Relaxed structures: P-421m BaS3(100) on F-43m InP(111)B

2 cells of BaS3(100) on 4 of InP(111)B, with [01-1] along [10-1]; the film is strained by +5.0% and +0.0% in the plane and −2.8% along its normal. The learned potential PET-MAD placed the film on the substrate, for up to three pairs of terminations. DFT then relaxed up to 6 Å on each side of the interface, with the rest of the substrate held and the rest of the film rigid, and the same atoms of each slab alone.

The interface (12 Ba, 28 In, 28 P and 36 S atoms), relaxed in r2SCAN+rVV10:
104
Lattice="8.3241 0 0 -4.162 7.2089 0 0 0 57.6" pbc="T T F"
P -2.079 6.01 6.917
In -2.077 3.839 8.485
In -3.952 7.098 8.491
In -0.203 7.091 8.492
P 6.247 1.202 9.075
In 2.088 3.614 9.376
P 2.087 1.191 9.666
P -0.014 4.817 9.665
P 4.189 4.822 9.667
In 6.242 1.203 11.855
In 2.081 1.203 12.191
In 0.002 4.806 12.191
In 4.161 4.806 12.192
P 0 2.403 12.951
P 4.162 2.403 12.951
P -2.081 6.007 12.951
P 2.081 6.007 12.951
In 0 2.403 15.5
In 4.162 2.403 15.5
In -2.081 6.007 15.5
In 2.081 6.007 15.5
P 0 0 16.35
P 4.162 0 16.35
P -2.081 3.604 16.35
P 2.081 3.604 16.35
In 0 0 18.898
In 4.162 0 18.898
In -2.081 3.604 18.898
In 2.081 3.604 18.898
P 2.081 1.202 19.748
P 6.243 1.202 19.748
P 0 4.806 19.748
P 4.162 4.806 19.748
In 2.081 1.202 22.297
In 6.243 1.202 22.297
In 0 4.806 22.297
In 4.162 4.806 22.297
P 0 2.403 23.146
P 4.162 2.403 23.146
P -2.081 6.007 23.146
P 2.081 6.007 23.146
In -0.043 2.407 25.708
In 4.185 2.447 25.687
In -2.13 6.005 25.706
In 2.108 5.984 25.679
P 4.168 0.003 26.388
P 2.068 3.581 26.539
P 8.296 0.013 26.595
P -2.086 3.633 26.634
In 4.32 0.088 28.875
In 2.164 3.668 29.086
In 6.163 3.656 29.229
In 3.981 7.192 29.17
P 2.091 1.122 29.72
S 0.059 4.925 29.837
P 6.159 1.262 30.165
P 4.092 4.869 30.197
S 2.631 0.583 31.709
Ba 1.633 6.333 32.741
S -0.849 3.816 32.837
S 0.801 0.737 32.885
Ba 4.378 3.099 32.908
S 4.633 6.163 33.855
S 6.964 2.218 34.069
S 1.832 3.907 34.784
S 3.837 0.403 34.851
S 3.486 3.628 36.045
Ba -1.303 4.666 35.996
S 5.495 0.024 36.071
Ba 0.794 1.089 36.139
S 6.093 1.626 37.258
S 4.012 5.231 37.258
S 0.777 3.584 38.255
S -1.304 7.188 38.255
S 1.185 0.344 39.432
Ba 3.848 2.887 39.427
S -0.896 3.948 39.432
Ba 1.767 6.492 39.427
S 6.816 2.328 40.598
S 4.735 5.932 40.598
S 3.806 0.37 41.596
S 1.725 3.975 41.596
S 5.482 0.005 42.77
Ba 0.738 1.069 42.768
S 3.401 3.609 42.77
Ba -1.343 4.674 42.768
S 6.093 1.626 43.935
S 4.012 5.231 43.935
S 0.777 3.584 44.931
S -1.304 7.188 44.931
S 1.155 0.306 46.059
Ba 3.808 2.873 46.145
S -0.926 3.911 46.059
Ba 1.727 6.478 46.145
S 6.829 2.288 47.235
S 4.748 5.893 47.235
S 3.904 0.424 48.45
S 1.823 4.029 48.45
Ba 0.654 1.031 49.255
Ba -1.427 4.635 49.255
S 5.66 0.156 49.615
S 3.578 3.76 49.615
S 6.278 1.798 50.693
S 4.197 5.402 50.693

The strained slab of P-421m BaS3(100) alone (12 Ba and 36 S atoms), relaxed in r2SCAN+rVV10:
48
Lattice="8.3241 0 0 -4.162 7.2089 0 0 0 33.6" pbc="T T F"
S 3.122 0.082 7.2
S 1.041 3.687 7.2
S 1.4 0.395 8.291
S -0.681 3.999 8.291
Ba 3.812 2.812 8.623
Ba 1.731 6.417 8.623
S -1.329 2.336 9.451
S -3.41 5.941 9.451
S 3.834 0.322 10.647
S 1.753 3.926 10.647
Ba 0.744 1.003 11.722
Ba -1.337 4.607 11.722
S 5.518 0.002 11.829
S 3.437 3.606 11.829
S 6.09 1.637 12.961
S 4.009 5.241 12.961
S 0.775 3.594 13.958
S -1.306 7.199 13.958
S 1.182 0.354 15.135
Ba 3.845 2.898 15.13
S -0.899 3.958 15.135
Ba 1.764 6.502 15.13
S 6.813 2.338 16.301
S 4.732 5.943 16.301
S 3.804 0.381 17.299
S 1.723 3.985 17.299
S 5.48 0.015 18.473
Ba 0.735 1.08 18.471
S 3.399 3.62 18.473
Ba -1.346 4.684 18.471
S 6.09 1.637 19.638
S 4.009 5.241 19.638
S 0.775 3.594 20.634
S -1.306 7.199 20.634
S 1.153 0.317 21.762
Ba 3.805 2.884 21.848
S -0.929 3.921 21.762
Ba 1.724 6.488 21.848
S 6.826 2.299 22.938
S 4.745 5.903 22.938
S 3.901 0.435 24.153
S 1.82 4.039 24.153
Ba 0.652 1.041 24.958
Ba -1.429 4.646 24.958
S 5.657 0.166 25.318
S 3.576 3.771 25.318
S 6.276 1.808 26.396
S 4.194 5.412 26.396
